Relaxed crystal structures

AgCdAsO4 (Fdd2), relaxed in r2SCAN:
{"group": "Fdd2", "cell": {"a": 6.066, "b": 12.444, "c": 10.116}, "sites": [["Ag", "8a", 0, 0, 0], ["Cd", "8a", 0, 0, 0.3588], ["As", "8a", 0, 0, 0.6711], ["O", "16b", 0.0686, 0.1835, 0.018], ["O", "16b", 0.1225, 0.3341, 0.8123]]}

AgCdVO4 (I-4), relaxed in r2SCAN:
{"group": "I-4", "cell": {"a": 4.921, "c": 9.75}, "sites": [["V", "2a", 0, 0, 0], ["Ag", "2b", 0, 0, 0.5], ["Cd", "2c", 0, 0.5, 0.25], ["O", "8g", 0.1758, 0.2237, 0.1019]]}

AgCdVO4 (Fdd2), relaxed in r2SCAN:
{"group": "Fdd2", "cell": {"a": 6.24, "b": 12.256, "c": 9.99}, "sites": [["Ag", "8a", 0, 0, 0], ["Cd", "8a", 0, 0, 0.3411], ["V", "8a", 0, 0, 0.6608], ["O", "16b", 0.0699, 0.1812, 0.0095], ["O", "16b", 0.1196, 0.3358, 0.8014]]}

AgCdVO4 (P-421m), relaxed in r2SCAN:
{"group": "P-42_1m", "cell": {"a": 5.396, "c": 8.164}, "sites": [["Ag", "2a", 0, 0, 0], ["Cd", "2b", 0, 0, 0.5], ["V", "2c", 0, 0.5, 0.2581], ["O", "4e", 0.1847, 0.6847, 0.1461], ["O", "4e", 0.3125, 0.8125, 0.6155]]}

NaCaVO4 (P21), no spin, relaxed in r2SCAN:
{"group": "P2_1", "cell": {"a": 5.682, "b": 5.884, "c": 6.492, "beta": 106.53}, "sites": [["Na", "2a", 0.8219, 0.31, 0.5709], ["Ca", "2a", 0.7078, 0.1801, 0.0382], ["V", "2a", 0.2534, 0.2306, 0.1976], ["O", "2a", 0.0513, 0.1996, 0.3469], ["O", "2a", 0.0755, 0.2987, 0.9466], ["O", "2a", 0.4226, -0.0097, 0.1862], ["O", "2a", 0.4628, 0.4463, 0.2636]]}

LiCdVO4 (I-4), relaxed in r2SCAN:
{"group": "I-4", "cell": {"a": 4.765, "c": 8.386}, "sites": [["V", "2a", 0, 0, 0], ["Cd", "2b", 0, 0, 0.5], ["Li", "2c", 0, 0.5, 0.25], ["O", "8g", 0.1805, 0.2357, 0.1154]]}

LiCdVO4 (Pc), relaxed in r2SCAN:
{"group": "Pn", "cell": {"a": 6.252, "b": 6.06, "c": 5.269, "beta": 90.46}, "sites": [["V", "2a", 0, 0.8446, 0], ["Li", "2a", 0.4966, 0.8545, 0.9954], ["Cd", "2a", 0.2422, 0.3515, 0.9882], ["O", "2a", 0.2272, 0.6955, 0.9222], ["O", "2a", 0.7709, 0.7126, 0.898], ["O", "2a", 1.0153, 0.0993, 0.8644], ["O", "2a", 0.4873, 0.1346, 0.8212]]}

AgCdVO4 (Cm), relaxed in r2SCAN:
{"group": "Cm", "cell": {"a": 9.246, "b": 5.985, "c": 6.946, "beta": 91.4}, "sites": [["Cd", "2a", 0, 0, 0], ["Ag", "2a", 0.0021, 0, 0.4898], ["V", "2a", 0.3602, 0, 0.227], ["V", "2a", 0.6419, 0, 0.7769], ["Ag", "2a", 0.7059, 0, 0.2842], ["Cd", "2a", 0.3197, 0, 0.7281], ["O", "2a", 0.2494, 0, 0.0205], ["O", "2a", 0.2584, 0, 0.4323], ["O", "2a", 0.7509, 0, 0.9759], ["O", "2a", 0.7542, 0, 0.5902], ["O", "4b", 0.4693, 0.2299, 0.227], ["O", "4b", 0.5273, 0.2331, 0.7658]]}

AgCdVO4 (P1), relaxed in r2SCAN:
{"group": "P1", "cell": {"a": 5.646, "b": 5.416, "c": 7.117, "alpha": 95.21, "beta": 88.72, "gamma": 64.73}, "sites": [["Cd", "1a", 0, 0, 0], ["Ag", "1a", -0.0387, 0.0382, 0.472], ["V", "1a", 0.344, 0.3792, 0.2206], ["V", "1a", 0.658, 0.6362, 0.7982], ["Ag", "1a", 0.6708, 0.7404, 0.3113], ["Cd", "1a", 0.3139, 0.2696, 0.7225], ["O", "1a", 0.2583, 0.2292, 0.0263], ["O", "1a", 0.2698, 0.2655, 0.4194], ["O", "1a", 0.7484, 0.7552, 0.9963], ["O", "1a", 0.6626, 0.842, 0.6292], ["O", "1a", 0.1748, 0.7312, 0.2371], ["O", "1a", 0.6741, 0.2983, 0.2041], ["O", "1a", 0.3421, 0.6598, 0.8174], ["O", "1a", 0.8823, 0.2905, 0.7459]]}

AgCdVO4 (Cmcm), relaxed in r2SCAN:
{"group": "Cmcm", "cell": {"a": 6.22, "b": 9.345, "c": 6.816}, "sites": [["Ag", "4a", 0, 0, 0], ["Cd", "4c", 0, 0.3183, 0.25], ["V", "4c", 0, 0.6378, 0.25], ["O", "8f", 0, 0.2534, 0.5454], ["O", "8g", 0.2189, 0.5266, 0.25]]}

AgCdVO4 (Cc), relaxed in r2SCAN:
{"group": "Cc", "cell": {"a": 6.172, "b": 10.493, "c": 6.753, "beta": 115.98}, "sites": [["Ag", "4a", 0, 0.2112, 0], ["Cd", "4a", 0.048, 0.4568, 0.5942], ["V", "4a", 0.0485, 0.1271, 0.5541], ["O", "4a", 0.0837, 0.1842, 0.3401], ["O", "4a", 0.3075, 0.4807, 0.9611], ["O", "4a", 0.3124, 0.0507, 0.7288], ["O", "4a", 0.4887, 0.2439, 0.1817]]}
